Relaxed structures: C2/m Gd3BiO3(001) on P63/mmc MoSe2(0001)

3 cells of Gd3BiO3(001) on 8 of MoSe2(0001), with [130] along [5-4-10]; the film is strained by +0.3% and −2.9% in the plane and +1.6% along its normal. The learned potential PET-MAD placed the film on the substrate, for up to three pairs of terminations. DFT then relaxed up to 6 Å on each side of the interface, with the rest of the substrate held and the rest of the film rigid, and the same atoms of each slab alone.

The interface (18 Bi, 54 Gd, 32 Mo, 54 O and 64 Se atoms), relaxed in r2SCAN+rVV10:
222
Lattice="-1.655 8.5995 0 -8.2749 -2.8665 0 0 0 69.12" pbc="T T F"
Se -6.615 -1.911 6.866
Se -8.27 0.955 6.866
Se -4.96 0.955 6.866
Se -1.65 0.955 6.866
Se -6.615 3.822 6.866
Se -3.305 3.822 6.866
Se -4.96 6.688 6.866
Se -1.65 6.688 6.866
Mo -8.272 -0.956 8.52
Mo -4.962 -0.956 8.52
Mo -6.617 1.91 8.52
Mo -3.307 1.91 8.52
Mo -8.272 4.777 8.52
Mo -4.962 4.777 8.52
Mo -1.652 4.777 8.52
Mo -3.307 7.643 8.52
Se -6.617 -1.912 10.169
Se -8.273 0.954 10.169
Se -4.963 0.954 10.169
Se -1.653 0.954 10.169
Se -6.617 3.821 10.169
Se -3.308 3.821 10.169
Se -4.963 6.687 10.169
Se -1.653 6.687 10.169
Se -8.275 -0.956 13.454
Se -4.965 -0.956 13.454
Se -6.62 1.911 13.454
Se -3.31 1.911 13.454
Se -8.275 4.777 13.454
Se -4.965 4.777 13.454
Se -1.655 4.778 13.454
Se -3.31 7.644 13.454
Mo -6.62 -1.911 15.113
Mo -8.275 0.956 15.113
Mo -4.965 0.956 15.113
Mo -1.655 0.956 15.113
Mo -6.62 3.822 15.113
Mo -3.31 3.822 15.113
Mo -4.965 6.689 15.113
Mo -1.655 6.689 15.113
Se -8.275 -0.956 16.773
Se -4.965 -0.956 16.773
Se -6.62 1.911 16.773
Se -3.31 1.911 16.773
Se -8.275 4.777 16.773
Se -4.965 4.777 16.773
Se -1.655 4.778 16.773
Se -3.31 7.644 16.773
Se -6.62 -1.911 20.017
Se -8.275 0.956 20.017
Se -4.965 0.956 20.017
Se -1.655 0.956 20.017
Se -6.62 3.822 20.017
Se -3.31 3.822 20.017
Se -4.965 6.689 20.017
Se -1.655 6.689 20.017
Mo -8.275 -0.956 21.676
Mo -4.965 -0.956 21.676
Mo -6.62 1.911 21.676
Mo -3.31 1.911 21.676
Mo -8.275 4.777 21.676
Mo -4.965 4.777 21.676
Mo -1.655 4.778 21.676
Mo -3.31 7.644 21.676
Se -6.62 -1.911 23.336
Se -8.275 0.956 23.336
Se -4.965 0.956 23.336
Se -1.655 0.956 23.336
Se -6.62 3.822 23.336
Se -3.31 3.822 23.336
Se -4.965 6.689 23.336
Se -1.655 6.689 23.336
Se -8.245 -0.926 26.53
Se -4.928 -0.918 26.519
Se -6.612 1.939 26.547
Se -8.255 4.815 26.528
Se -1.623 4.798 26.521
Se -3.274 7.659 26.53
Se -3.276 1.937 26.561
Se -4.941 4.805 26.552
Mo -6.575 -1.859 28.184
Mo -8.281 0.982 28.209
Mo -4.955 0.968 28.195
Mo -1.59 0.957 28.198
Mo -6.618 3.857 28.19
Mo -3.253 3.871 28.203
Mo -4.949 6.738 28.199
Mo -1.624 6.692 28.191
Se -3.272 1.932 29.811
Se -4.94 4.817 29.844
Se -8.282 4.852 29.849
Se -8.231 -0.959 29.882
Se -4.936 -0.916 29.862
Se -6.621 1.93 29.852
Se -1.624 4.809 29.889
Se -3.25 7.652 29.864
Gd -6.544 3.882 32.251
Gd -9.853 5.737 32.587
Gd -3.237 2.004 32.775
O -2.062 0.191 32.877
O -5.415 2.165 32.902
O -8.606 3.947 32.892
Bi -5.313 -1.688 33.657
Bi -8.617 0.266 33.669
Bi -3.686 5.058 33.677
Gd -2.494 -0.601 34.871
Gd -5.856 1.345 34.894
Gd -9.075 3.225 34.897
O -3.581 1.39 35.105
O -1.903 8.063 35.089
O -6.951 3.156 35.559
Gd -7.524 -1.665 36.081
Gd -2.561 3.13 36.117
Gd -5.893 4.999 36.11
O -6.382 0.291 36.956
O -1.444 5.076 36.961
O -4.715 7.035 36.961
O -0.971 2.041 37.312
O -4.267 3.98 37.334
O -7.591 5.896 37.327
Gd -4.791 -0.743 38.127
Gd -8.101 1.168 38.127
Gd -3.136 5.945 38.127
O -3.812 0.98 39.137
O -7.122 2.891 39.137
O -2.157 7.668 39.137
Gd -1.58 1.029 39.26
Gd -4.89 2.94 39.26
Gd -8.2 4.851 39.26
Bi -6.994 -0.771 40.482
Bi -2.029 4.006 40.482
Bi -5.339 5.917 40.482
O -1.901 0.436 41.391
O -5.211 2.347 41.391
O -8.521 4.258 41.391
Gd -4.088 0.427 41.739
Gd -7.398 2.338 41.739
Gd -2.433 7.115 41.739
Gd -1.123 1.861 42.991
Gd -4.433 3.772 42.991
Gd -7.743 5.683 42.991
O -3.311 1.855 43.336
O -6.621 3.766 43.336
O -1.656 8.543 43.336
Bi -6.484 0.187 44.246
Bi -1.519 4.965 44.246
Bi -4.829 6.876 44.246
Gd -3.635 1.26 45.467
Gd -6.945 3.171 45.467
Gd -1.98 7.949 45.467
O -1.401 1.311 45.588
O -4.711 3.222 45.588
O -8.021 5.133 45.588
Gd -5.384 -1.747 46.599
Gd -8.694 0.164 46.599
Gd -3.729 4.941 46.599
O -4.236 0.241 47.465
O -7.545 2.152 47.465
O -2.58 6.93 47.465
O -7.115 -0.949 47.781
O -2.15 3.828 47.781
O -5.46 5.739 47.781
Gd -2.658 -0.871 48.648
Gd -5.967 1.04 48.648
Gd -9.277 2.951 48.648
O -1.679 0.852 49.657
O -4.989 2.763 49.657
O -8.299 4.674 49.657
Gd -7.722 -1.965 49.78
Gd -2.757 2.813 49.78
Gd -6.067 4.724 49.78
Bi -4.861 -0.899 51.003
Bi -8.171 1.012 51.003
Bi -3.206 5.79 51.003
O -8.043 -2.558 51.911
O -3.078 2.22 51.911
O -6.388 4.131 51.911
Gd -1.955 0.299 52.259
Gd -5.265 2.211 52.259
Gd -8.575 4.122 52.259
Gd -7.265 -1.133 53.511
Gd -2.3 3.645 53.511
Gd -5.61 5.556 53.511
O -1.178 1.727 53.856
O -4.488 3.638 53.856
O -7.798 5.549 53.856
Bi -4.351 0.06 54.766
Bi -7.661 1.971 54.766
Bi -2.696 6.749 54.766
Gd -1.502 1.133 55.987
Gd -4.812 3.044 55.987
Gd -8.122 4.955 55.987
O -7.543 -1.683 56.108
O -2.578 3.095 56.108
O -5.888 5.006 56.108
Gd -6.561 0.036 57.119
Gd -1.596 4.814 57.119
Gd -4.906 6.725 57.119
O -2.112 0.099 57.93
O -5.422 2.01 57.93
O -8.732 3.921 57.93
O -4.959 -1.012 58.316
O -8.269 0.899 58.316
O -3.304 5.676 58.316
Gd -3.82 0.967 59.096
Gd -7.13 2.878 59.096
Gd -2.165 7.655 59.096
O -7.77 -2.064 60.138
O -2.805 2.713 60.138
O -6.115 4.625 60.138
Gd -8.806 -0.036 60.355
Gd -3.841 4.741 60.355
Gd -7.151 6.652 60.355
Bi -6.044 0.927 61.594
Bi -9.354 2.838 61.594
Bi -4.389 7.616 61.594
Gd -8.125 -2.678 62.331
Gd -3.16 2.1 62.331
Gd -6.47 4.011 62.331
O -1.017 1.988 62.351
O -4.327 3.899 62.351
O -7.637 5.81 62.351

The strained slab of C2/m Gd3BiO3(001) alone (18 Bi, 54 Gd and 54 O atoms), relaxed in r2SCAN+rVV10:
126
Lattice="-1.655 8.5995 0 -8.2749 -2.8665 0 0 0 43.2" pbc="T T F"
Gd -8.114 -2.716 6.802
O -2.012 0.209 6.764
O -5.322 2.12 6.764
Gd -3.149 2.062 6.802
O -8.632 4.032 6.764
Gd -6.459 3.973 6.802
Bi -5.277 -1.623 7.676
Bi -8.587 0.288 7.675
Bi -3.622 5.066 7.676
Gd -2.495 -0.627 8.78
Gd -5.805 1.284 8.779
Gd -9.115 3.195 8.779
O -3.517 1.425 8.992
O -6.827 3.336 8.992
O -1.862 8.114 8.992
Gd -7.488 -1.628 10.09
Gd -2.523 3.15 10.09
Gd -5.833 5.061 10.09
O -6.339 0.358 10.878
O -1.374 5.135 10.878
O -4.684 7.046 10.878
O -0.932 2.083 11.273
O -4.242 3.994 11.273
O -7.552 5.905 11.273
Gd -4.748 -0.707 12.105
Gd -8.058 1.205 12.105
Gd -3.093 5.982 12.105
O -3.769 1.016 13.115
O -7.079 2.927 13.115
O -2.114 7.705 13.115
Gd -1.538 1.066 13.238
Gd -4.847 2.977 13.238
Gd -8.157 4.888 13.238
Bi -6.952 -0.735 14.46
Bi -1.987 4.043 14.46
Bi -5.297 5.954 14.46
O -1.859 0.473 15.369
O -5.169 2.384 15.369
O -8.479 4.295 15.369
Gd -4.046 0.464 15.716
Gd -7.356 2.375 15.716
Gd -2.391 7.152 15.716
Gd -1.08 1.898 16.968
Gd -4.39 3.809 16.968
Gd -7.7 5.72 16.968
O -3.268 1.891 17.314
O -6.578 3.802 17.314
O -9.888 5.713 17.314
Bi -6.441 0.224 18.224
Bi -1.476 5.002 18.224
Bi -4.786 6.913 18.224
Gd -3.593 1.297 19.445
Gd -6.903 3.208 19.445
Gd -1.938 7.985 19.445
O -1.358 1.348 19.566
O -4.668 3.259 19.566
O -7.978 5.17 19.566
Gd -5.342 -1.71 20.577
Gd -8.652 0.201 20.577
Gd -3.687 4.978 20.577
O -4.193 0.278 21.443
O -7.503 2.189 21.443
O -2.538 6.966 21.443
O -7.073 -0.913 21.759
O -2.108 3.865 21.759
O -5.418 5.776 21.759
Gd -2.615 -0.834 22.626
Gd -5.925 1.077 22.626
Gd -9.235 2.988 22.626
O -1.636 0.889 23.635
O -4.946 2.8 23.635
O -8.256 4.711 23.635
Gd -7.679 -1.928 23.758
Gd -2.714 2.849 23.758
Gd -6.024 4.761 23.758
Bi -4.819 -0.862 24.98
Bi -8.129 1.049 24.98
Bi -3.164 5.827 24.98
O -8.001 -2.521 25.889
O -3.036 2.256 25.889
O -6.346 4.168 25.889
Gd -1.913 0.336 26.237
Gd -5.223 2.247 26.237
Gd -8.533 4.158 26.237
Gd -7.222 -1.096 27.489
Gd -2.257 3.682 27.489
Gd -5.567 5.593 27.489
O -1.135 1.764 27.834
O -4.445 3.675 27.834
O -7.755 5.586 27.834
Bi -4.308 0.097 28.744
Bi -7.618 2.008 28.744
Bi -2.653 6.785 28.744
Gd -1.46 1.17 29.965
Gd -4.77 3.08 29.965
Gd -8.079 4.992 29.965
O -7.5 -1.646 30.086
O -2.535 3.132 30.086
O -5.845 5.043 30.086
Gd -6.519 0.073 31.097
Gd -1.554 4.851 31.097
Gd -4.864 6.762 31.097
O -2.07 0.136 31.908
O -5.38 2.047 31.908
O -8.69 3.958 31.908
O -4.917 -0.975 32.294
O -8.227 0.936 32.294
O -3.262 5.713 32.294
Gd -3.777 1.004 33.074
Gd -7.087 2.915 33.074
Gd -2.122 7.692 33.074
O -7.728 -2.027 34.116
O -2.763 2.75 34.116
O -6.073 4.661 34.116
Gd -8.764 0.001 34.333
Gd -3.799 4.778 34.333
Gd -7.109 6.689 34.333
Bi -6.002 0.964 35.572
Bi -9.312 2.875 35.572
Bi -4.347 7.653 35.572
Gd -8.082 -2.641 36.309
O -0.975 2.025 36.329
Gd -3.118 2.137 36.309
O -4.285 3.936 36.329
Gd -6.428 4.048 36.309
O -7.595 5.847 36.329
